Relaxed point defects in Al8Ge (I4/mmm)

Each is one defect in a periodic cell, named by the atoms that it adds and removes. Nearby atoms may have rearranged, and its site needn't be the most stable one. Unless it was free, the lattice is the bulk crystal's, which may come from another functional.

One interstitial H atom (Al32Ge4H), relaxed in r2SCAN with the lattice free:
37
Lattice="0 0 7.8439 0 -8.6286 15.6877 8.6286 0 15.6877" pbc="T T T"
Al 1.462 -1.47 5.884
Al 2.9 -0.007 7.836
Al 1.429 -1.476 9.77
Al 2.773 -0.007 11.702
Al 5.842 -0.007 11.702
Al 2.845 -2.853 11.757
H 4.308 -0.007 12.743
Al 1.42 -4.321 13.718
Al 4.308 -1.541 13.783
Al 2.839 -5.757 15.716
Al 2.839 -2.885 15.716
Al 5.716 -0.007 15.679
Al 1.429 -7.167 17.614
Al 7.186 -1.476 17.614
Al 1.4 -4.321 17.661
Ge 4.308 -4.321 17.683
Al 4.308 -1.415 17.65
Al 2.845 -5.79 19.601
Al 5.77 -2.853 19.601
Ge 8.622 -0.007 19.6
Al 1.462 -7.173 21.572
Al 4.308 -7.102 21.627
Ge 4.308 -4.321 21.573
Al 7.195 -4.321 21.562
Al 7.153 -1.47 21.572
Al 8.622 -2.915 23.513
Ge 8.622 -0.007 23.491
Al 5.777 -5.757 23.56
Al 5.777 -2.885 23.56
Al 4.308 -7.228 25.494
Al 7.216 -4.321 25.504
Al 5.77 -5.79 27.445
Al 8.622 -5.749 27.456
Al 8.622 -2.894 27.456
Al 7.153 -7.173 29.416
Al 8.622 -5.728 31.357
Al 7.186 -7.167 33.302

One interstitial C atom (Al64CGe8), relaxed in r2SCAN with the lattice free:
73
Lattice="0 8.5332 -7.966 -8.5561 0 -7.966 -17.1122 17.0665 -15.932" pbc="T T T"
Al -24.205 24.149 -29.878
Al -22.842 22.767 -27.879
Ge -21.388 21.32 -25.862
Al -22.825 19.881 -23.902
Al -19.951 19.881 -23.902
Al -17.139 19.908 -23.902
Al -18.57 15.616 -21.912
Al -15.656 15.628 -21.914
Al -21.388 15.655 -21.92
Al -21.388 18.464 -21.895
Al -18.577 18.503 -21.907
Al -15.711 18.5 -21.88
Al -18.531 21.331 -21.913
Al -15.712 21.33 -21.904
Al -19.934 14.233 -19.913
Al -17.11 14.204 -19.919
Al -14.285 14.233 -19.926
Al -19.975 17.044 -19.921
Ge -17.11 17.034 -19.919
Al -14.245 17.044 -19.918
Al -17.11 19.933 -19.919
Al -14.29 19.891 -19.921
Ge -12.832 12.836 -17.981
Al -18.531 12.798 -17.925
Al -15.712 12.797 -17.934
Al -18.563 15.628 -17.924
Al -15.649 15.616 -17.926
Al -12.832 15.655 -17.918
Al -15.642 18.503 -17.932
Al -12.832 18.464 -17.944
C -12.832 10.072 -15.936
Al -14.374 11.409 -15.936
Al -11.29 11.409 -15.936
Al -17.113 14.197 -15.936
Al -14.273 14.228 -15.936
Al -11.39 14.228 -15.936
Ge -17.047 17.058 -15.936
Al -14.227 17.061 -15.936
Al -11.436 17.061 -15.936
Ge -8.617 17.058 -15.936
Al -12.832 7.11 -13.92
Al -10.007 7.095 -13.948
Al -12.832 9.944 -13.887
Al -9.953 9.966 -13.914
Al -7.086 9.97 -13.941
Ge -12.832 12.836 -13.891
Al -9.952 12.797 -13.938
Al -7.133 12.798 -13.947
Al -11.378 5.7 -11.96
Al -8.554 5.671 -11.953
Al -11.419 8.511 -11.952
Ge -8.554 8.501 -11.953
Al -5.689 8.511 -11.955
Al -11.373 11.357 -11.955
Al -8.554 11.4 -11.953
Al -5.734 11.357 -11.952
Al -9.952 4.263 -9.968
Al -7.133 4.265 -9.959
Al -10.014 7.083 -9.96
Al -7.1 7.095 -9.958
Al -4.276 7.11 -9.986
Al -4.276 9.944 -10.02
Al -10.021 9.97 -9.966
Al -7.155 9.966 -9.993
Al -8.524 2.842 -7.97
Al -8.55 5.664 -7.97
Al -5.713 5.706 -7.97
Al -2.838 5.706 -7.97
Al -5.713 8.531 -7.97
Al -2.839 8.531 -7.97
Ge -4.276 4.254 -6.01
Al -2.817 2.824 -3.986
Al -1.397 1.433 -2.027

One interstitial N atom (Al64Ge8N), relaxed in r2SCAN with the lattice free:
73
Lattice="-8.5073 -0.0621 7.948 -0.0621 -8.5073 -7.948 -17.0483 -17.2295 15.9913" pbc="T T T"
Al -2.907 -8.552 -3.927
Al -4.318 -9.951 -1.971
Al -4.311 -7.149 -1.956
Al -1.433 -4.268 -1.979
Al -5.752 -11.393 0.008
Ge -8.554 -8.611 0.013
Al -5.715 -8.565 0.02
Al -2.842 -2.857 -0.012
Al -10.026 -15.689 2.011
Al -9.986 -12.875 2.007
Al -10.005 -10.081 2.018
Al -7.118 -10.027 2.018
Al -7.097 -7.123 1.993
Ge -4.281 -4.321 1.97
Al -11.443 -17.156 3.982
Al -11.394 -14.312 3.978
Al -8.549 -11.471 4.011
Al -11.388 -11.441 4.002
Ge -8.504 -8.641 4.036
Al -5.716 -5.752 3.991
Al -8.53 -5.708 3.988
Al -5.721 -2.86 3.965
Ge -12.873 -12.842 5.938
Al -12.853 -18.579 5.986
Al -12.846 -15.751 5.953
Al -9.94 -12.868 5.986
Al -9.984 -10.053 5.983
Al -9.974 -7.162 5.996
Al -7.103 -7.156 5.972
Al -7.133 -4.317 5.963
Al -7.095 -1.491 5.964
Al -11.392 -14.234 7.907
Al -17.075 -22.84 8.003
Al -14.272 -20.017 7.999
Al -14.273 -17.198 7.99
Al -14.313 -14.342 7.956
Al -11.355 -11.435 7.981
Al -11.405 -8.622 7.971
Ge -8.553 -8.618 8.004
Al -11.351 -5.795 7.963
Al -8.538 -5.754 7.967
Al -8.516 -2.939 7.957
Al -18.474 -21.441 10.014
Al -18.538 -18.64 9.986
Al -15.651 -18.638 10.018
Al -15.658 -15.749 9.986
Al -15.678 -12.916 9.965
Ge -12.843 -12.892 9.961
Al -12.797 -10.052 9.954
Al -12.792 -7.235 9.951
Al -18.438 -24.327 10.11
Al -14.183 -8.655 11.945
Al -17.078 -20.07 12.004
Al -19.915 -20.048 11.978
Ge -17.093 -17.221 12.002
Al -14.245 -14.374 12
Al -17.069 -14.34 11.954
Al -14.23 -11.494 11.958
Al -19.897 -22.933 12.067
Al -18.505 -15.756 13.898
Ge -21.363 -21.521 13.963
Al -18.516 -18.674 13.965
Al -15.62 -15.773 13.987
Al -15.642 -12.937 13.961
Al -15.6 -10.121 13.957
Al -19.933 -17.316 15.885
Al -17.029 -11.527 15.944
Al -22.782 -22.966 15.979
N -19.876 -15.796 16.957
Al -24.176 -21.519 17.969
Al -21.34 -18.701 17.975
Al -21.395 -15.854 18.029
Al -22.721 -17.282 19.979

One interstitial O atom (Al64Ge8O), relaxed in r2SCAN with the lattice free:
73
Lattice="-0.0854 -8.4932 7.9418 8.4932 0.0854 7.9418 -16.9197 16.9197 -15.7736" pbc="T T T"
Al -15.491 15.487 -13.797
Al -14.121 14.128 -11.794
Ge -12.681 12.672 -9.808
Al -11.31 8.442 -7.859
Al -8.438 11.308 -7.856
Al -14.143 11.25 -7.822
Al -11.251 11.263 -7.849
Al -11.245 14.122 -7.816
Al -9.899 7.022 -5.87
Al -7.002 7.009 -5.908
Al -12.735 7.053 -5.86
Al -12.719 9.851 -5.872
Al -9.884 9.899 -5.877
Al -6.994 9.909 -5.881
Al -9.843 12.721 -5.851
Al -7.032 12.75 -5.857
Al -11.306 5.643 -3.879
Al -8.465 5.604 -3.903
Al -5.642 5.638 -3.905
Ge -8.4 8.425 -3.944
Al -11.327 8.465 -3.887
Al -5.583 8.48 -3.9
Al -5.614 11.316 -3.889
Al -8.422 11.356 -3.888
Al -9.907 4.198 -1.904
Al -7.09 4.221 -1.915
Ge -4.252 4.21 -1.896
Al -9.925 7.009 -1.898
Al -7.035 7.052 -1.913
Al -4.21 7.088 -1.907
Al -6.998 9.946 -1.889
Al -4.194 9.905 -1.901
O -2.793 1.417 -0.964
Al -2.861 -0.115 0.119
Al -5.712 2.797 0.079
Al -8.501 5.631 0.097
Al -5.67 5.687 0.095
Al -2.775 5.723 0.071
Ge -8.512 8.47 0.078
Al -5.633 8.512 0.089
Al -2.813 2.925 0.156
Al -1.443 -1.476 2.031
Al 1.44 1.449 1.991
Al 1.431 4.283 2.029
Al -4.287 -1.444 2.066
Al -4.257 1.394 2.069
Al -1.438 1.455 2.071
Ge -4.297 4.321 2.126
Al -1.366 4.3 2.07
Al 2.839 0.008 3.947
Al -0.012 -2.853 3.985
Al -2.846 -2.843 4.023
Ge -0.028 0 3.981
Al -0.001 2.879 4.033
Al 2.808 2.852 3.983
Al -2.871 0.003 4.054
Al -2.822 2.837 4.059
Al 4.168 1.434 5.894
Al -1.417 -4.239 5.98
Al 1.387 -4.229 5.965
Al -1.471 -1.422 6.004
Al 1.412 -1.406 5.973
Al 4.232 -1.379 5.975
Al -1.459 1.471 6.03
Al 1.401 1.477 5.998
Al -0.041 -5.615 7.975
Al -0.031 -2.811 7.99
Al 2.793 -2.786 7.983
Ge -0.05 0.041 7.99
Al 2.819 0.033 7.981
Ge 4.198 -4.226 9.975
Al 5.653 -5.636 11.884
Al 7.123 -7.012 13.8

One interstitial Cl atom (Al64ClGe8), relaxed in r2SCAN with the lattice free:
73
Lattice="0.0233 -8.5947 8.0179 -8.5947 0.0232 8.0179 -17.1914 -17.1914 15.9848" pbc="T T T"
Al -1.4 -1.427 1.971
Al -2.797 -2.798 3.985
Ge -4.264 -4.27 5.958
Al -5.804 -5.828 7.899
Al -2.951 -8.561 8.042
Al -2.79 -5.755 7.983
Al -8.558 -5.726 7.98
Al -8.486 -2.979 8.048
Al -5.8 -8.559 8.102
Al -10.05 -10.078 9.936
Al -10.017 -7.043 9.925
Al -7.141 -10.05 10.039
Al -4.269 -10.016 10.037
Al -4.278 -7.218 10.047
Al -7.165 -7.14 10.047
Al -7.172 -4.3 10.042
Al -9.989 -4.245 9.998
Al -11.752 -11.868 11.367
Al -11.499 -8.256 11.773
Al -8.496 -11.537 11.963
Al -5.687 -11.44 11.994
Al -5.675 -8.584 12.032
Al -8.563 -5.67 12.018
Al -11.408 -5.589 11.974
Ge -8.538 -8.522 12.099
Cl -11.171 -10.275 12.993
Ge -12.924 -12.909 13.887
Al -9.909 -12.95 14.024
Al -7.101 -12.915 14.001
Al -7.015 -10.089 13.996
Al -12.874 -7.168 13.997
Al -10.044 -7.049 13.992
Al -13.191 -9.948 14.214
Al -9.579 -9.694 14.62
Al -14.307 -14.282 15.94
Al -11.396 -14.306 15.948
Ge -8.61 -17.176 16.032
Al -14.404 -11.43 16.062
Al -11.369 -11.396 16.051
Ge -16.881 -16.944 16.261
Al -12.885 -18.496 17.944
Al -12.887 -15.646 17.885
Al -18.467 -12.961 17.939
Al -15.691 -18.656 18.004
Al -18.631 -15.75 17.975
Al -15.72 -12.888 18.007
Ge -12.866 -12.813 17.972
Al -15.619 -15.642 18.088
Al -17.191 -20.051 19.979
Al -14.374 -19.997 20.012
Al -20.042 -17.199 19.988
Ge -17.177 -17.183 20.029
Al -14.255 -17.167 20.008
Al -19.952 -14.409 20.009
Al -17.126 -14.322 20.004
Al -14.261 -14.309 20.032
Al -15.753 -21.478 21.987
Al -18.587 -21.447 21.993
Al -21.439 -18.596 21.984
Al -18.648 -18.65 22.002
Al -15.834 -18.633 22.031
Al -15.709 -15.757 21.99
Al -21.457 -15.748 21.973
Al -18.601 -15.736 22.01
Al -17.123 -22.869 23.963
Al -17.178 -20.052 24.006
Al -22.888 -20.007 23.996
Al -20.019 -20.046 24.016
Al -20.025 -17.154 23.967
Al -22.823 -17.145 23.957
Ge -21.694 -21.757 25.711
Al -22.909 -22.927 27.986
Al -24.283 -24.301 30.021

One interstitial S atom (Al64Ge8S), relaxed in r2SCAN with the lattice free:
73
Lattice="0.0259 -8.5679 7.9978 -8.5679 0.0259 7.9978 -17.1568 -17.1568 15.9191" pbc="T T T"
Al -1.435 -1.396 1.976
Al -2.806 -2.792 3.98
Ge -4.265 -4.257 5.946
Al -5.789 -5.774 7.893
Al -5.713 -8.547 7.951
Al -2.96 -8.473 8.031
Al -8.541 -5.747 8.047
Al -8.532 -2.901 8.021
Al -10.064 -10.025 9.895
Al -7.068 -9.99 9.908
Al -4.253 -9.962 9.976
Al -10.028 -7.11 9.983
Al -7.124 -7.133 10.005
Al -4.292 -7.145 10.01
Al -9.987 -4.256 10.004
Al -7.185 -4.26 10.007
Al -11.826 -11.658 11.425
Al -8.296 -11.467 11.772
Al -11.469 -8.507 11.927
Al -5.613 -11.378 11.952
Ge -8.502 -8.493 12.029
Al -5.658 -8.532 11.988
Al -11.411 -5.677 11.955
Al -8.559 -5.651 11.997
S -10.237 -11.157 12.95
Ge -12.902 -12.893 13.87
Al -7.127 -12.841 13.965
Al -7.03 -9.994 13.976
Al -12.887 -9.925 13.972
Al -12.869 -7.101 13.957
Al -10.047 -6.979 13.963
Al -9.927 -13.098 14.127
Al -9.736 -9.568 14.474
Al -14.249 -17.102 15.889
Al -14.261 -14.27 15.895
Al -14.284 -11.366 15.916
Al -11.404 -14.326 15.991
Al -11.369 -11.331 16.005
Ge -17.143 -8.575 15.974
Ge -16.946 -16.9 16.15
Al -15.713 -18.578 17.912
Al -12.922 -18.434 17.868
Al -18.615 -15.668 17.923
Al -12.847 -15.681 17.948
Al -18.493 -12.863 17.879
Al -15.647 -12.853 17.852
Ge -12.793 -12.819 17.923
Al -15.62 -15.605 18.006
Al -17.168 -19.994 19.912
Al -14.39 -19.915 19.934
Al -20.012 -17.147 19.907
Al -14.267 -17.093 19.94
Al -19.968 -14.339 19.921
Al -17.121 -14.241 19.932
Ge -17.138 -17.129 19.953
Al -14.27 -14.239 19.959
Al -18.557 -21.382 21.907
Al -15.717 -21.403 21.9
Al -18.602 -18.588 21.92
Al -15.691 -18.551 21.942
Al -21.404 -18.539 21.911
Al -18.584 -15.756 21.945
Al -21.43 -15.711 21.909
Al -15.697 -15.667 21.935
Al -19.973 -22.838 23.907
Al -17.108 -22.777 23.89
Al -19.998 -19.959 23.923
Al -17.112 -19.975 23.893
Al -22.883 -19.936 23.896
Al -20 -17.116 23.921
Ge -21.651 -21.605 25.668
Al -22.874 -22.849 27.895
Al -24.244 -24.219 29.919

One interstitial Fe atom (Al64FeGe8), relaxed in r2SCAN with the lattice free:
73
Lattice="-0.0628 8.5933 -7.9568 -8.5933 0.0645 -7.9568 -17.3123 17.3157 -15.9136" pbc="T T T"
Al -24.462 24.486 -29.838
Al -23.039 23.063 -27.915
Ge -21.682 21.706 -25.889
Al -20.362 17.367 -23.887
Ge -17.878 17.901 -23.887
Al -20.268 20.292 -23.887
Al -18.56 15.909 -22.044
Al -15.886 18.583 -22.044
Al -21.565 15.944 -21.895
Al -21.654 18.808 -21.891
Al -15.921 21.588 -21.895
Al -18.785 21.677 -21.891
Al -18.897 18.92 -21.812
Al -15.758 15.78 -21.703
Al -20.084 14.532 -19.975
Al -20.16 17.349 -19.952
Al -14.509 20.106 -19.975
Al -17.326 20.182 -19.952
Al -17.284 14.42 -19.895
Al -14.383 14.405 -19.859
Ge -17.312 17.335 -19.877
Al -14.397 17.306 -19.895
Al -15.858 12.994 -17.923
Ge -12.936 12.958 -17.886
Al -18.722 13.084 -17.926
Al -15.806 15.829 -17.937
Al -18.718 15.896 -17.934
Al -12.972 15.88 -17.923
Al -15.873 18.74 -17.934
Al -13.061 18.744 -17.926
Al -14.141 8.72 -15.93
Al -11.485 11.507 -15.93
Al -14.42 11.563 -15.93
Al -17.281 11.792 -15.93
Al -11.541 14.442 -15.93
Al -17.281 14.518 -15.93
Al -14.442 14.464 -15.93
Ge -17.288 17.311 -15.93
Al -14.496 17.303 -15.93
Ge -12.936 12.958 -13.975
Al -10.062 7.238 -13.927
Al -12.835 7.264 -13.881
Al -12.928 10.094 -13.927
Al -10.101 10.122 -13.924
Al -7.217 10.082 -13.927
Al -10.073 12.949 -13.927
Al -7.242 12.856 -13.881
Al -8.627 5.762 -11.966
Al -5.741 8.648 -11.966
Ge -8.656 8.677 -11.984
Al -11.56 11.581 -11.98
Al -11.428 5.874 -11.886
Al -11.503 8.691 -11.909
Al -5.853 11.448 -11.886
Al -8.67 11.524 -11.909
Al -7.102 7.122 -10.158
Al -7.179 4.262 -10.024
Al -10.01 4.356 -9.977
Al -4.242 7.199 -10.024
Al -4.335 10.03 -9.977
Al -10.241 10.262 -10.049
Al -9.904 7.251 -9.817
Al -7.23 9.925 -9.817
Al -8.597 2.887 -7.974
Al -5.799 2.927 -7.974
Al -8.636 5.569 -7.974
Al -2.906 5.819 -7.974
Al -5.848 5.868 -7.974
Fe -7.653 7.674 -7.974
Al -2.866 8.617 -7.974
Ge -4.37 4.39 -5.972
Al -2.903 2.923 -3.967
Al -1.445 1.464 -2.024

One interstitial Li atom (Al64Ge8Li), relaxed in r2SCAN with the lattice free:
73
Lattice="0.1829 -8.509 7.8251 -8.509 0.1829 7.8251 -16.9398 -16.9397 15.3457" pbc="T T T"
Al -1.424 -1.409 1.881
Al -2.82 -2.805 3.868
Ge -3.783 -3.769 6.276
Al -5.541 -5.526 7.585
Al -9.775 -9.76 9.585
Al -6.939 -9.774 9.575
Al -4.064 -9.841 9.646
Al -9.789 -6.924 9.575
Al -6.902 -6.887 9.622
Al -9.856 -4.05 9.646
Al -4.111 -6.964 9.67
Al -6.979 -4.096 9.67
Al -11.236 -11.222 11.489
Al -8.381 -11.207 11.533
Al -11.222 -8.367 11.533
Al -5.553 -11.075 11.573
Ge -8.319 -8.304 11.594
Al -11.089 -5.539 11.573
Al -5.459 -8.303 11.661
Al -8.318 -5.444 11.661
Ge -12.629 -12.615 13.487
Al -9.773 -12.622 13.514
Al -6.994 -12.534 13.548
Al -9.866 -9.851 13.458
Al -12.636 -9.758 13.514
Al -12.549 -6.98 13.548
Al -6.844 -9.738 13.596
Al -9.752 -6.83 13.596
Ge -8.543 -8.528 15.32
Al -14.076 -14.061 15.464
Al -11.125 -14.029 15.466
Al -8.255 -14.042 15.478
Li -11.215 -11.2 15.513
Al -8.319 -11.209 15.536
Al -14.043 -11.11 15.466
Al -11.224 -8.304 15.536
Al -14.057 -8.24 15.478
Al -15.857 -15.842 16.804
Al -15.346 -18.43 17.284
Al -12.384 -15.53 17.325
Al -18.444 -15.331 17.284
Al -15.545 -12.369 17.325
Al -12.508 -18.306 17.351
Al -18.32 -12.493 17.351
Al -12.6 -12.585 17.522
Ge -14.529 -14.515 18.393
Al -16.821 -19.742 19.196
Ge -16.902 -16.887 19.18
Al -19.757 -16.806 19.196
Al -13.943 -19.729 19.284
Al -13.875 -16.924 19.336
Al -19.744 -13.928 19.284
Al -16.939 -13.86 19.336
Al -13.339 -13.324 20.174
Al -18.122 -21.086 21.156
Al -15.307 -21.101 21.216
Al -18.237 -18.222 21.176
Al -15.311 -18.249 21.24
Al -21.101 -18.108 21.156
Al -21.116 -15.293 21.216
Al -18.263 -15.296 21.24
Al -15.262 -15.247 21.168
Al -19.584 -22.56 23.125
Al -22.575 -19.569 23.125
Al -16.792 -22.39 23.159
Al -16.728 -19.587 23.165
Al -22.405 -16.778 23.159
Al -19.601 -16.713 23.165
Ge -16.705 -16.69 23.159
Al -19.45 -19.435 23.362
Ge -21.011 -20.996 25.162
Al -22.443 -22.428 27.054
Al -23.808 -23.794 29.091

One interstitial F atom (Al64FGe8), relaxed in r2SCAN with the lattice free:
73
Lattice="0 -8.5585 7.9945 8.5399 0.0185 8.0142 -17.0799 -17.1169 15.989" pbc="T T T"
Al -0.087 -2.869 4.006
Al -1.431 -4.289 6.008
Al 1.357 -4.303 6.045
Al 4.283 -1.38 6.067
Al -2.754 -5.809 7.893
Al 0.002 -5.702 8.01
Al -7.076 -10.018 9.986
Al -4.257 -10.02 9.987
Al -1.438 -10.018 9.986
Al -1.428 -7.119 9.991
Al 1.456 -7.096 9.981
Ge 4.283 -4.281 9.985
Al -8.427 -11.428 12
Al -5.687 -11.391 11.991
Al -2.826 -11.391 11.991
Al -2.847 -8.562 11.996
Ge -0.01 -8.539 11.997
Al 2.841 -8.543 11.989
Al 2.846 -5.714 11.987
Al 5.72 -5.714 11.987
Al -9.871 -12.861 14.04
Al -7.083 -12.847 14.002
Ge -4.257 -12.818 13.952
Al -1.457 -10.003 14.015
Al 1.413 -9.986 14.045
Al -4.257 -9.946 13.992
Al 1.432 -7.126 13.968
Al 4.283 -7.148 13.979
Al 7.134 -7.126 13.968
Al -5.76 -14.367 15.888
Al -11.349 -14.256 15.962
Al -8.516 -14.261 16.004
Al -2.837 -11.384 16.017
Al -0.02 -11.434 16.016
Al 2.82 -11.394 16.012
Al 2.859 -8.568 16.004
Al 5.707 -8.568 16.004
Ge -4.257 -13.248 17.669
Al -12.797 -18.362 17.841
Al -15.627 -18.557 18
Al -9.967 -18.557 18
Al -4.257 -15.848 17.991
Al -9.97 -15.655 17.976
Al -7.086 -15.678 17.986
Al -1.419 -12.835 18.011
Al 1.423 -12.832 17.992
F -12.797 -19.769 19.238
Al -11.355 -17.101 19.984
Ge -8.504 -17.097 19.992
Al -5.666 -17.12 19.991
Al -5.706 -14.259 19.966
Al -2.808 -14.259 19.966
Al 0.019 -14.223 19.996
Al -14.482 -19.988 20.107
Al -11.112 -19.988 20.107
Ge -12.797 -21.355 21.973
Al -7.057 -18.561 22.01
Al -9.927 -18.545 22.04
Al -4.257 -15.659 21.954
Al -7.082 -15.639 21.973
Al -1.432 -15.639 21.973
Al -5.688 -17.044 23.94
Al -2.826 -17.044 23.94
Al -14.245 -22.814 23.956
Al -11.334 -19.952 24.007
Al -8.494 -19.993 24.01
Al -5.677 -19.942 24.012
Ge -8.491 -17.101 23.991
Ge -0.023 -17.101 23.991
Al -12.797 -24.216 25.969
Al -9.937 -21.39 25.987
Al -7.095 -21.393 26.005
Al -8.533 -22.781 27.991
